Relaxed crystal structures

Sr2NiSi (P21/m), relaxed in r2SCAN:
{"group": "P2_1/m", "cell": {"a": 10.01, "b": 4.388, "c": 5.528, "beta": 117.22}, "sites": [["Sr", "2e", 0.0901, 0.25, 0.3204], ["Sr", "2e", 0.5616, 0.25, 0.2934], ["Ni", "2e", 0.2357, 0.25, 0.9438], ["Si", "2e", 0.741, 0.25, 0.96]]}

Sr2NiSi (R3m), relaxed in PBEsol:
{"group": "R3m", "cell": {"a": 4.094, "c": 24.315}, "sites": [["Sr", "3a", 0, 0, 0], ["Sr", "3a", 0, 0, 0.1677], ["Ni", "3a", 0, 0, 0.4171], ["Si", "3a", 0, 0, 0.7505]]}

Sr4NiZn3 (Pmm2), relaxed in r2SCAN:
{"group": "Pmm2", "cell": {"a": 4.43, "b": 4.592, "c": 11.751}, "sites": [["Sr", "1a", 0, 0, 0], ["Sr", "1b", 0, 0.5, 0.4796], ["Sr", "1c", 0.5, 0, 0.7031], ["Sr", "1d", 0.5, 0.5, 0.2089], ["Ni", "1a", 0, 0, 0.3069], ["Zn", "1b", 0, 0.5, 0.7919], ["Zn", "1c", 0.5, 0, 0.3936], ["Zn", "1d", 0.5, 0.5, 0.9073]]}

Sr4NiZn3 (Pm), relaxed in r2SCAN:
{"group": "Pm", "cell": {"a": 8.654, "b": 4.364, "c": 6.39, "beta": 88.25}, "sites": [["Sr", "1a", 0.18, 0, 0.134], ["Sr", "1b", 0.3064, 0.5, 0.6286], ["Sr", "1b", 0.8367, 0.5, 0.8754], ["Sr", "1a", 0.688, 0, 0.3914], ["Ni", "1a", 0.0196, 0, 0.5676], ["Zn", "1b", 0.9767, 0.5, 0.4127], ["Zn", "1b", 0.4796, 0.5, 0.0991], ["Zn", "1a", 0.533, 0, 0.9088]]}
